Relaxed structures from a DFT study of a Si dangling bond (backed by three N) near the interface of Si3N4 on the polar faces of Al0.25Ga0.75N

They can include metastable forms and reference structures, such as a clean host or a free molecule. Learned potentials proposed many of the starting structures, and made any amorphous part.

A reaction's end (Al20Ga55H21N146Si50), relaxed in r2SCAN:
292
Lattice="11.4786 0 0 -0.4415 11.4701 0 -0.3003 -0.2072 23.7841" pbc="T T T"
H 7.307 10.305 0.023
N 10.228 1.189 0.513
N 0.07 6.629 0.555
N 9.225 4.383 0.651
N 7.017 1.964 0.803
N 3.881 2.71 0.828
N 6.045 5.023 0.836
N 2.143 8.897 0.844
N 10.578 9.675 0.824
N 4.321 11.08 0.772
N 1.656 0.417 0.943
N 0.84 3.531 0.882
N 3.141 5.812 0.949
N 8.322 7.361 0.915
N 5.258 8.048 0.94
N 7.489 10.413 1.01
Ga 8.76 2.503 1.243
Ga 10.155 7.847 1.332
Al 9.267 10.961 1.33
Ga 6.555 0.267 1.43
Ga 3.382 0.898 1.431
Al 0.44 1.687 1.374
Ga 5.721 3.183 1.4
Ga 10.987 4.86 1.402
Ga 7.848 5.549 1.387
Ga 1.815 7.047 1.38
Al 0.856 10.187 1.412
Ga 2.645 4.097 1.483
Al 4.775 6.295 1.526
Ga 7.008 8.623 1.547
Ga 3.917 9.338 1.499
N 9.243 10.934 3.242
N 0.379 1.755 3.282
N 8.809 2.512 3.256
N 10.985 4.842 3.315
N 7.842 5.538 3.337
N 10.117 7.84 3.292
N 0.874 10.076 3.323
N 6.542 0.197 3.377
N 3.505 0.956 3.382
N 5.681 3.308 3.371
N 2.607 4.061 3.425
N 4.831 6.337 3.42
N 1.754 7.109 3.377
N 3.909 9.324 3.426
N 6.963 8.609 3.457
Ga 1.702 0.443 3.922
Ga 10.114 1.242 3.943
Ga 7.016 2.007 3.931
Ga 9.215 4.287 3.942
Ga 10.561 9.645 3.931
Ga 3.927 2.75 3.998
Ga 0.827 3.52 3.968
Al 6.109 5.049 3.967
Al 3.054 5.831 3.956
Ga -0.019 6.607 3.99
Ga 8.344 7.329 3.964
Al 5.23 8.089 4.028
Al 2.149 8.857 3.997
Ga 7.47 10.429 3.973
Ga 4.357 11.146 4.036
N 1.702 0.462 5.895
N 10.107 1.229 5.896
N 6.999 1.956 5.905
N 3.904 2.751 5.939
N 0.784 3.547 5.923
N 9.261 4.302 5.897
N 6.118 5.044 5.857
N 3.003 5.848 5.87
N -0.023 6.561 5.942
N 8.343 7.358 5.905
N 5.199 8.137 5.904
N 2.17 8.856 5.899
N 10.544 9.653 5.882
N 7.431 10.457 5.925
N 4.376 11.133 5.988
Al 6.555 0.215 6.531
Ga 8.77 2.502 6.509
Ga 5.681 3.26 6.53
Ga 2.576 4.052 6.528
Al 10.989 4.804 6.519
Ga 7.883 5.558 6.494
Ga 4.785 6.322 6.516
Al 1.724 7.102 6.497
Ga 10.117 7.875 6.526
Ga 6.987 8.644 6.502
Al 3.897 9.371 6.526
Ga 9.219 10.919 6.541
Ga 3.46 0.966 6.565
Ga 0.393 1.74 6.558
Ga 0.837 10.148 6.55
N 6.537 0.22 8.435
N 10.991 4.796 8.416
N 7.827 5.559 8.43
N 1.722 7.107 8.384
N 6.945 8.63 8.446
N 3.918 9.336 8.415
N 3.421 1.008 8.527
N 0.418 1.706 8.531
N 8.759 2.507 8.453
N 5.633 3.288 8.49
N 2.61 4.012 8.488
N 4.827 6.321 8.475
N 10.104 7.918 8.469
N 0.845 10.2 8.524
N 9.213 10.921 8.493
Ga 9.198 4.316 9.024
Al 6.106 5.038 9.043
Ga -0.043 6.611 9.022
Ga 8.313 7.365 9.01
Al 5.22 8.098 9.023
Ga 10.087 1.242 9.108
Ga 6.982 2.003 9.088
Al 3.899 2.763 9.098
Ga 0.839 3.523 9.13
Ga 3.018 5.823 9.083
Ga 2.149 8.867 9.114
Ga 7.429 10.412 9.078
Ga 4.308 11.141 9.059
Al 1.718 0.461 9.169
Ga 10.557 9.699 9.186
N 9.184 4.32 10.948
N 6.118 5.01 10.935
N -0.031 6.655 10.943
N 8.333 7.39 10.918
N 5.199 8.099 10.909
N 3.897 2.775 10.998
N 2.951 5.855 11.029
N 7.426 10.417 11.04
N 4.254 11.06 10.999
N 1.685 0.468 11.098
N 10.062 1.304 11.054
N 7.034 1.988 11.061
N 0.806 3.504 11.131
N 2.165 8.822 11.083
N 10.549 9.765 11.206
Ga 10.955 4.88 11.516
Ga 4.771 6.284 11.539
Ga 6.46 0.173 11.577
Al 8.778 2.587 11.576
Ga 5.665 3.24 11.624
Ga 7.848 5.63 11.57
Ga 10.084 7.913 11.598
Ga 6.971 8.605 11.555
Al 3.916 9.28 11.598
Ga 3.477 0.981 11.7
Al 0.344 1.716 11.651
Al 1.653 7.084 11.669
Ga 2.593 4.069 11.766
Ga 9.122 11.034 11.752
Ga 0.926 10.133 11.871
H 0.22 1.499 13.229
H 3.769 1.151 13.289
N 6.075 -0.004 13.403
N 8.928 2.956 13.387
N 10.767 5.224 13.438
N 4.982 6.126 13.434
N 6.95 8.292 13.442
N 8.045 5.78 13.486
N 1.357 7.178 13.537
N 9.958 7.838 13.493
N 4.021 8.715 13.544
N 2.935 4.287 13.637
N 5.555 3.153 13.711
N 9.002 0.009 13.801
N 1.519 9.866 13.825
H 6.526 3.395 13.943
H -0.038 4.558 13.851
Si 9.125 4.584 13.921
H 4.232 9.648 13.939
Si 8.362 7.423 13.999
Si 5.453 7.635 14.026
Si -0.248 6.861 14.107
H 0.426 2.651 14.244
Si 4.537 4.671 14.187
Si 2.337 8.379 14.299
Si 5.552 1.332 14.411
H 9.298 10.986 14.358
Si 6.932 11.182 14.472
Si 8.801 1.73 14.56
N 0.528 3.396 14.95
N 7.221 1.384 15.125
Si 2.149 3.905 15.091
Si 0.843 10.626 15.133
N 1.48 0.827 15.415
N 9.197 4.351 15.59
N 10.615 10.682 15.561
N 4.613 0.45 15.738
N 3.334 2.748 15.692
N 5.637 7.658 15.741
N 8.424 7.843 15.711
N 10.047 1.861 15.79
N 6.556 10.161 15.762
N 4.689 4.851 15.917
N -0.426 6.797 15.864
Si 10.607 3.476 15.974
N 2.74 8.089 15.979
Si -0.144 0.837 16.162
Si 2.997 1.192 16.154
H 9.03 5.133 16.21
N 1.928 5.268 16.213
Si 6.995 8.574 16.288
Si 4.306 7.954 16.708
Si 5.233 10.849 16.738
Si 4.52 3.36 16.802
Si 9.753 7.574 16.763
N 1.22 10.049 16.78
H 6.397 2.06 16.862
Si 3.42 5.405 17.021
Si 0.493 5.784 16.981
Si -0.434 10.225 17.178
N -0.364 4.171 17.428
Si 2.461 9.185 17.447
N 4.198 9.586 17.36
N 5.654 2.338 17.509
H 6.753 5.957 17.727
N 2.608 1.375 17.813
N 10.237 8.927 17.799
N -0.228 0.365 17.896
N 3.953 6.747 17.905
N 6.818 0.084 17.995
N 3.499 4.032 18.034
N 9.339 6.411 17.951
N 7.06 8.742 18.002
H 2.058 0.641 18.232
H 8.924 2.075 18.332
N 0.54 6.786 18.415
Si 7.877 5.867 18.673
Si 7.337 10.335 18.73
Si 2.75 2.754 18.826
Si 10.132 3.921 18.835
Si 5.826 1.224 18.924
N 8.429 4.3 19.017
N 9.489 2.183 19.187
Si 10.52 6.506 19.213
N 2.081 8.867 19.187
Si 10.348 0.635 19.379
N 8.948 10.649 19.405
Si 10.085 9.281 19.513
Si 4.111 6.362 19.623
Si 6.492 8.085 19.567
N 4.944 -0.124 19.772
Si 1.511 7.317 19.788
N 3.998 2.328 19.926
N 1.38 3.049 19.862
N 10.951 4.97 19.915
N 5.222 5.064 19.989
N 6.481 2.356 20.085
N 2.461 5.91 20.092
N 7.468 6.783 20.119
N 4.857 7.938 20.086
Si 7.933 3.187 20.234
N 9.867 7.756 20.174
N 6.639 9.72 20.175
N 2.183 0.352 20.376
H 6.031 5.519 20.434
N -0.025 9.901 20.43
Si 1.734 10.087 20.444
Si 1.147 4.68 20.483
Si 3.83 0.775 20.638
Si 5.13 3.423 20.589
Si 4.772 9.715 20.65
Si 1.17 1.617 20.935
N 11.027 0.923 21.026
H -0.393 10.68 20.99
Si 8.684 7.32 21.342
N 0.673 7.405 21.427
H 0.119 8.259 21.412
N 3.133 9.857 21.55
N 7.845 3.767 21.773
Si 7.274 10.07 21.771
N 8.424 0.267 22.049
N 0.828 4.857 22.198
N 9.584 6.009 22.229
N 8.204 8.711 22.175
N 4.149 0.935 22.311
N 4.606 3.626 22.253
N 5.542 10.132 22.251
Si 9.885 1.239 22.45
N 1.773 2.305 22.407
N 10.349 2.98 22.449
H 7.641 0.797 22.454
Si -0.144 6.252 22.522
Si 9.138 4.298 22.641
Si 4.068 10.812 22.805
Si 3.517 2.404 22.887
Si 0.514 3.36 22.944
Si 5.455 5.042 22.874
H 1.924 8.672 23.606
H 10.217 9.445 23.584
H 7.957 7.328 23.69
H 4.985 7.842 23.7

A reaction's end (Al20Ga55H21N146Si50), relaxed in r2SCAN:
292
Lattice="11.4786 0 0 -0.4415 11.4701 0 -0.3003 -0.2072 23.7841" pbc="T T T"
H 7.246 10.339 0.018
N 10.208 1.2 0.473
N 0.072 6.621 0.526
N 9.172 4.412 0.638
N 6.984 2.02 0.743
N 3.803 2.684 0.839
N 5.915 5.095 0.754
N 3.203 5.77 0.833
N 2.143 8.892 0.829
N 10.561 9.67 0.807
N 4.307 11.094 0.778
N 0.774 3.533 0.853
N 8.289 7.382 0.88
N 1.637 0.4 0.959
N 5.239 8.071 0.982
N 7.466 10.446 0.999
Ga 8.742 2.511 1.227
Ga 5.668 3.245 1.336
Ga 7.736 5.57 1.3
Ga 1.832 7.031 1.318
Ga 10.133 7.842 1.306
Al 9.254 10.97 1.301
Ga 6.536 0.314 1.411
Al 0.413 1.675 1.353
Ga 10.944 4.871 1.391
Al 0.837 10.17 1.407
Ga 3.358 0.879 1.459
Ga 2.594 4.082 1.47
Ga 6.996 8.654 1.545
Ga 3.905 9.361 1.511
Al 4.775 6.33 1.606
N 8.787 2.517 3.232
N 9.23 10.939 3.22
N 0.361 1.756 3.267
N 5.654 3.323 3.332
N 10.959 4.846 3.299
N 7.798 5.548 3.285
N 1.762 7.092 3.324
N 10.103 7.835 3.269
N 0.859 10.062 3.318
N 6.526 0.218 3.358
N 3.485 0.956 3.397
N 2.579 4.078 3.404
N 3.895 9.336 3.434
N 4.793 6.347 3.46
N 6.949 8.621 3.454
Ga 1.678 0.437 3.919
Ga 10.095 1.247 3.93
Ga 6.99 2.026 3.916
Ga 9.178 4.303 3.911
Ga 8.325 7.325 3.942
Ga 10.541 9.643 3.917
Ga 3.908 2.758 3.983
Ga 0.799 3.52 3.958
Al 6.09 5.05 3.962
Al 3.027 5.828 3.989
Ga -0.027 6.608 3.964
Al 5.218 8.108 4.042
Al 2.139 8.849 3.987
Ga 7.457 10.445 3.961
Ga 4.347 11.157 4.04
N 6.108 5.043 5.85
N 1.69 0.458 5.89
N 10.095 1.231 5.882
N 6.985 1.962 5.891
N 3.892 2.755 5.926
N 0.774 3.545 5.911
N 9.247 4.306 5.871
N 2.989 5.844 5.883
N -0.025 6.562 5.919
N 8.334 7.356 5.888
N 5.193 8.14 5.91
N 2.162 8.846 5.89
N 10.532 9.651 5.869
N 7.422 10.462 5.914
N 4.37 11.134 5.988
Al 6.549 0.219 6.53
Ga 8.759 2.506 6.498
Ga 5.669 3.261 6.531
Ga 2.564 4.045 6.535
Al 10.978 4.805 6.504
Ga 7.874 5.559 6.489
Ga 4.78 6.322 6.52
Al 1.714 7.1 6.506
Ga 10.11 7.871 6.515
Ga 6.986 8.647 6.5
Al 3.89 9.371 6.529
Ga 0.827 10.142 6.543
Ga 9.211 10.92 6.534
Ga 3.451 0.967 6.562
Ga 0.381 1.738 6.551
N 6.538 0.219 8.432
N 8.758 2.506 8.442
N 10.991 4.793 8.403
N 7.827 5.555 8.425
N 1.723 7.099 8.388
N 6.949 8.628 8.443
N 3.919 9.332 8.415
N 3.421 1.003 8.523
N 0.417 1.702 8.522
N 5.631 3.286 8.488
N 2.61 4.006 8.489
N 4.829 6.317 8.477
N 10.105 7.91 8.46
N 0.845 10.192 8.516
N 9.213 10.916 8.486
Ga 9.2 4.314 9.022
Ga -0.043 6.603 9.024
Ga 8.316 7.361 9.011
Al 5.224 8.094 9.027
Ga 10.087 1.238 9.103
Ga 6.982 2.001 9.089
Al 3.899 2.757 9.106
Ga 0.838 3.519 9.13
Al 6.108 5.034 9.05
Ga 3.022 5.816 9.092
Ga 2.152 8.861 9.117
Ga 7.429 10.411 9.082
Ga 4.31 11.138 9.067
Al 1.717 0.455 9.165
Ga 10.558 9.693 9.184
N 9.196 4.315 10.944
N 6.131 5.003 10.943
N -0.016 6.644 10.945
N 8.345 7.383 10.919
N 5.213 8.09 10.914
N 10.069 1.297 11.047
N 3.905 2.765 11.003
N 2.968 5.843 11.037
N 7.431 10.414 11.043
N 4.265 11.052 11.006
N 1.686 0.454 11.088
N 7.041 1.983 11.06
N 0.819 3.496 11.129
N 2.181 8.808 11.08
N 10.559 9.755 11.203
Ga 10.968 4.868 11.524
Ga 6.466 0.17 11.593
Al 0.352 1.707 11.65
Al 8.788 2.581 11.574
Ga 5.672 3.23 11.633
Ga 7.863 5.622 11.581
Ga 4.787 6.276 11.558
Ga 10.099 7.902 11.601
Ga 6.985 8.599 11.562
Al 3.93 9.27 11.608
Ga 3.474 0.969 11.714
Al 1.672 7.072 11.675
Ga 2.607 4.059 11.784
Ga 9.132 11.027 11.754
Ga 0.945 10.118 11.868
H 0.227 1.508 13.227
H 3.7 1.118 13.287
N 6.098 0.017 13.425
N 8.946 2.948 13.379
N 10.796 5.203 13.447
N 6.983 8.289 13.45
N 8.078 5.774 13.495
N 5.014 6.115 13.454
N 1.398 7.15 13.546
N 9.995 7.82 13.494
N 4.061 8.696 13.556
N 5.581 3.146 13.729
N 2.96 4.281 13.656
N 9.025 -0.002 13.798
N 1.579 9.829 13.812
H 6.554 3.398 13.941
H -0.013 4.537 13.866
Si 9.151 4.568 13.93
Si 8.398 7.42 14.007
Si 5.493 7.624 14.046
H 4.261 9.63 13.952
Si -0.21 6.842 14.113
Si 4.561 4.663 14.214
H 0.456 2.653 14.285
Si 2.387 8.341 14.318
H 9.326 10.973 14.348
Si 5.619 1.351 14.459
Si 6.962 11.186 14.488
Si 8.846 1.724 14.559
N 0.56 3.393 14.993
N 7.272 1.39 15.148
Si 2.181 3.903 15.119
Si 0.901 10.604 15.104
N 1.531 0.806 15.368
N 10.675 10.648 15.523
N 9.209 4.32 15.597
N 3.377 2.743 15.707
N 8.467 7.861 15.714
N 4.667 0.475 15.774
N 10.104 1.837 15.758
N 5.692 7.663 15.756
N 6.597 10.188 15.8
N 4.712 4.845 15.946
N -0.379 6.791 15.864
Si 10.625 3.457 16.016
N 2.811 8.041 16.008
Si -0.095 0.807 16.127
Si 3.028 1.181 16.137
H 9.049 5.11 16.206
N 1.956 5.256 16.245
Si 7.039 8.596 16.301
Si 9.811 7.585 16.745
N 1.286 10.022 16.746
Si 4.546 3.353 16.839
Si 4.376 7.927 16.756
Si 5.272 10.875 16.791
H 6.446 2.084 16.966
Si 0.504 5.749 16.999
Si 3.446 5.399 17.063
Si -0.365 10.198 17.144
Si 2.513 9.167 17.449
N 4.244 9.579 17.38
N 11.08 4.204 17.46
N 5.704 2.388 17.6
H 6.801 6.084 17.679
N 2.591 1.345 17.782
N 10.304 8.915 17.787
N -0.146 0.315 17.853
N 9.404 6.433 17.935
N 4.063 6.702 17.966
N 7.082 8.774 18.013
N 6.82 0.135 18.057
N 3.494 4.004 18.054
H 2.019 0.614 18.178
N 0.608 6.737 18.439
H 8.747 2.126 18.467
Si 7.924 5.994 18.625
Si 7.354 10.372 18.742
Si 2.7 2.717 18.792
Si 10.044 3.882 18.882
Si 5.84 1.297 19.045
N 9.632 2.199 18.965
N 8.329 4.411 19.114
Si 10.572 6.497 19.221
N 2.113 8.844 19.188
Si 10.349 0.677 19.26
N 8.972 10.665 19.35
Si 10.11 9.29 19.488
Si 6.512 8.121 19.576
Si 4.289 6.275 19.704
N 4.964 -0.11 19.828
Si 1.614 7.261 19.782
N 3.901 2.255 19.913
N 1.35 3.013 19.851
N 10.928 4.953 19.927
N 5.428 4.896 20.045
N 2.563 5.849 20.116
N 7.511 6.849 20.096
N 4.903 7.927 20.126
Si 7.114 4.009 20.242
N 9.913 7.762 20.164
N 6.647 9.748 20.185
N 6.369 2.466 20.289
N 2.14 0.308 20.364
N -0.028 9.878 20.449
Si 1.72 10.049 20.44
Si 1.14 4.642 20.462
Si 3.773 0.723 20.648
Si 4.864 3.395 20.681
Si 4.783 9.715 20.67
Si 1.109 1.572 20.899
N 10.974 0.92 20.97
H -0.389 10.694 20.959
Si 8.711 7.365 21.315
N 0.724 7.363 21.406
H 0.17 8.22 21.365
N 3.13 9.855 21.552
Si 7.269 10.083 21.778
N 7.586 4.145 21.91
N 8.385 0.272 22.026
N 0.812 4.814 22.185
N 9.593 6.029 22.203
N 8.223 8.736 22.174
N 4.071 0.936 22.327
N 4.195 3.686 22.252
N 5.536 10.141 22.275
H 7.586 0.806 22.386
Si 9.834 1.241 22.37
N 1.606 2.209 22.422
N 10.202 3.012 22.393
H 7.051 3.452 22.435
Si -0.125 6.236 22.488
Si 9.085 4.388 22.65
Si 4.049 10.816 22.811
Si 3.319 2.343 22.911
Si 0.396 3.334 22.91
Si 4.561 5.282 22.955
H 1.936 8.696 23.592
H 10.208 9.444 23.567
H 7.931 7.395 23.661
H 4.939 7.81 23.741

A reaction's end (Al20Ga55H21N146Si50), relaxed in r2SCAN:
292
Lattice="11.4786 0 0 -0.4415 11.4701 0 -0.3003 -0.2072 23.7841" pbc="T T T"
H 6.067 5.291 0.039
H 7.293 10.329 0.026
N 10.221 1.211 0.503
N 0.061 6.65 0.548
N 9.191 4.415 0.645
N 7.014 2 0.791
N 3.896 2.763 0.783
N 0.802 3.542 0.85
N 2.138 8.926 0.848
N 10.581 9.706 0.826
N 4.321 11.111 0.769
N 1.658 0.447 0.94
N 8.329 7.393 0.937
N 5.25 8.072 0.939
N 3.119 5.849 0.967
N 7.483 10.44 1.011
N 6.083 5.11 1.065
Ga 8.753 2.528 1.253
Ga 10.158 7.882 1.337
Al 9.262 10.982 1.331
Ga 6.551 0.303 1.429
Ga 3.386 0.948 1.403
Al 0.433 1.706 1.369
Ga 5.726 3.239 1.387
Ga 2.633 4.124 1.449
Ga 10.974 4.882 1.389
Ga 1.8 7.077 1.39
Al 0.859 10.22 1.414
Ga 7.882 5.597 1.478
Ga 3.913 9.368 1.501
Al 4.748 6.332 1.553
Ga 7 8.647 1.552
N 9.239 10.957 3.243
N 0.372 1.777 3.277
N 8.807 2.539 3.26
N 10.981 4.864 3.305
N 10.117 7.869 3.298
N 0.873 10.105 3.325
N 6.541 0.226 3.376
N 3.505 0.988 3.363
N 5.68 3.335 3.373
N 2.599 4.08 3.404
N 7.864 5.571 3.407
N 1.741 7.139 3.386
N 3.905 9.353 3.428
N 4.812 6.373 3.45
N 6.958 8.633 3.463
Ga 1.705 0.472 3.914
Ga 10.111 1.264 3.945
Ga 7.009 2.036 3.935
Ga 10.562 9.672 3.935
Ga 3.925 2.778 3.99
Ga 0.826 3.542 3.961
Ga 9.225 4.306 3.967
Al 6.103 5.081 3.973
Al 3.041 5.853 3.953
Ga -0.027 6.629 3.994
Ga 8.348 7.367 3.99
Al 5.222 8.117 4.041
Al 2.145 8.883 4.001
Ga 7.465 10.454 3.975
Ga 4.351 11.177 4.03
N 1.702 0.481 5.89
N 10.106 1.246 5.898
N 6.997 1.975 5.909
N 3.901 2.771 5.935
N 0.782 3.564 5.92
N 9.264 4.315 5.916
N 6.114 5.064 5.865
N 2.994 5.863 5.872
N -0.028 6.577 5.947
N 8.343 7.384 5.926
N 5.197 8.16 5.915
N 2.168 8.874 5.904
N 10.545 9.672 5.887
N 7.429 10.476 5.927
N 4.372 11.154 5.986
Al 6.552 0.233 6.531
Ga 8.769 2.515 6.516
Ga 5.677 3.279 6.53
Ga 2.574 4.068 6.528
Al 10.991 4.82 6.528
Ga 7.881 5.576 6.497
Ga 4.779 6.341 6.515
Al 1.721 7.118 6.499
Ga 10.119 7.894 6.537
Ga 6.984 8.665 6.513
Al 3.894 9.391 6.529
Ga 9.218 10.935 6.543
Ga 3.458 0.986 6.563
Ga 0.393 1.757 6.556
Ga 0.838 10.169 6.552
N 6.536 0.229 8.436
N 10.993 4.807 8.424
N 7.828 5.569 8.434
N 1.722 7.118 8.388
N 3.917 9.348 8.418
N 3.42 1.019 8.528
N 0.419 1.715 8.532
N 8.759 2.515 8.458
N 5.631 3.298 8.491
N 2.61 4.022 8.489
N 4.825 6.333 8.478
N 10.106 7.929 8.479
N 6.944 8.641 8.455
N 0.846 10.212 8.529
N 9.214 10.93 8.495
Ga 9.198 4.326 9.026
Al 6.106 5.048 9.043
Ga -0.042 6.62 9.029
Ga 8.314 7.375 9.015
Al 5.218 8.108 9.027
Ga 10.088 1.25 9.109
Ga 6.98 2.012 9.087
Al 3.899 2.773 9.098
Ga 0.84 3.532 9.132
Ga 3.017 5.833 9.084
Ga 2.15 8.877 9.119
Ga 7.429 10.421 9.08
Ga 4.307 11.151 9.059
Al 1.719 0.471 9.173
Ga 10.559 9.709 9.191
N 6.12 5.013 10.935
N 8.335 7.393 10.925
N 5.199 8.103 10.916
N 3.897 2.778 10.999
N 9.184 4.321 10.95
N 2.952 5.857 11.031
N -0.029 6.657 10.95
N 7.429 10.417 11.04
N 4.253 11.062 10.999
N 1.688 0.47 11.108
N 10.063 1.306 11.054
N 7.033 1.988 11.06
N 0.807 3.507 11.132
N 2.168 8.821 11.089
N 10.552 9.767 11.213
Ga 10.954 4.88 11.517
Ga 4.773 6.285 11.54
Ga 6.463 0.17 11.572
Al 8.777 2.587 11.574
Ga 5.667 3.242 11.622
Ga 7.849 5.63 11.572
Ga 10.086 7.914 11.605
Ga 6.973 8.606 11.561
Al 3.918 9.281 11.609
Ga 3.483 0.985 11.694
Al 0.343 1.72 11.653
Al 1.656 7.082 11.675
Ga 2.592 4.072 11.767
Ga 9.123 11.035 11.754
Ga 0.93 10.13 11.875
H 0.207 1.51 13.228
H 3.814 1.155 13.291
N 6.075 -0.036 13.393
N 8.921 2.947 13.386
N 10.765 5.211 13.441
N 4.985 6.115 13.434
N 6.953 8.282 13.448
N 8.046 5.772 13.489
N 1.363 7.154 13.546
N 9.964 7.827 13.5
N 2.937 4.279 13.639
N 4.022 8.698 13.559
N 5.557 3.142 13.703
N 9.002 -0.005 13.796
N 1.525 9.835 13.832
H 6.527 3.377 13.942
H -0.039 4.545 13.85
Si 9.122 4.573 13.924
Si 8.366 7.413 14.003
Si 5.458 7.621 14.034
H 4.23 9.63 13.957
Si -0.245 6.845 14.113
H 0.427 2.648 14.239
Si 4.542 4.657 14.181
Si 2.343 8.349 14.315
Si 5.535 1.304 14.389
H 9.297 10.972 14.352
Si 6.931 11.16 14.464
Si 8.793 1.715 14.553
N 0.531 3.385 14.954
N 7.211 1.362 15.109
Si 2.154 3.891 15.093
Si 0.835 10.598 15.127
N 1.467 0.802 15.374
N 9.195 4.338 15.593
N 10.609 10.657 15.56
N 4.602 0.414 15.72
N 3.335 2.722 15.679
N 5.641 7.632 15.748
N 8.429 7.824 15.717
N 10.043 1.847 15.779
N 6.556 10.135 15.753
N 4.697 4.824 15.911
N -0.418 6.777 15.871
Si 10.605 3.46 15.972
N 2.744 8.045 16.004
Si -0.15 0.818 16.145
Si 2.984 1.161 16.116
H 9.03 5.119 16.213
N 1.945 5.238 16.237
Si 6.997 8.552 16.293
Si 4.318 7.917 16.733
Si 5.229 10.818 16.725
H 6.418 2.027 16.838
Si 4.535 3.323 16.776
Si 9.758 7.555 16.77
N 1.22 10.032 16.777
Si 3.445 5.372 17.036
Si 0.504 5.764 16.986
Si -0.436 10.211 17.177
N -0.364 4.153 17.427
Si 2.463 9.166 17.445
N 4.199 9.557 17.358
N 5.668 2.303 17.478
N 2.55 1.343 17.76
H 6.748 5.955 17.758
N 10.241 8.912 17.802
N -0.237 0.354 17.888
N 4.012 6.692 17.937
N 6.8 0.051 17.982
N 3.537 3.988 18.037
N 9.343 6.4 17.964
N 7.055 8.722 18.008
H 1.996 0.613 18.18
H 8.907 2.07 18.345
N 0.559 6.763 18.419
Si 7.874 5.876 18.701
Si 7.327 10.318 18.728
Si 2.738 2.701 18.775
Si 10.135 3.912 18.834
Si 5.787 1.181 18.901
N 8.432 4.302 19.018
N 9.486 2.181 19.192
Si 10.536 6.494 19.218
N 2.087 8.849 19.189
Si 10.342 0.629 19.376
N 8.943 10.641 19.402
Si 10.085 9.273 19.513
Si 6.498 8.071 19.583
Si 4.182 6.299 19.667
N 4.032 2.18 19.784
Si 1.542 7.29 19.787
N 4.495 11.271 19.763
N 1.419 3.031 19.855
N 10.964 4.952 19.911
N 6.498 2.303 20.049
N 5.288 5.013 20.145
N 2.494 5.883 20.099
N 7.496 6.802 20.137
N 4.871 7.905 20.122
Si 7.886 3.21 20.209
N 9.892 7.748 20.179
N 6.641 9.707 20.18
N 2.162 0.325 20.362
N -0.034 9.892 20.436
Si 1.722 10.062 20.444
Si 5.076 3.31 20.47
Si 1.171 4.663 20.476
Si 3.815 0.692 20.625
Si 4.77 9.684 20.663
Si 1.175 1.603 20.936
N 11.021 0.928 21.031
H -0.393 10.677 20.991
Si 8.699 7.346 21.344
N 0.692 7.39 21.422
H 0.142 8.248 21.397
N 3.126 9.856 21.557
N 7.659 3.997 21.718
Si 7.271 10.073 21.771
Si 5.934 5.057 21.886
N 8.404 0.279 22.045
N 4.699 3.585 22.121
N 0.806 4.847 22.185
N 9.576 6.021 22.224
N 8.228 8.737 22.178
N 4.127 0.938 22.287
N 5.538 10.125 22.258
Si 9.86 1.241 22.442
N 1.758 2.317 22.394
N 10.229 3.009 22.4
H 7.623 0.788 22.483
Si -0.143 6.253 22.518
Si 9.052 4.357 22.64
Si 3.583 2.469 22.833
Si 4.066 10.826 22.806
Si 0.466 3.354 22.912
H 1.919 8.695 23.611
H 10.221 9.473 23.586
H 7.95 7.311 23.708
H 4.977 7.867 23.7
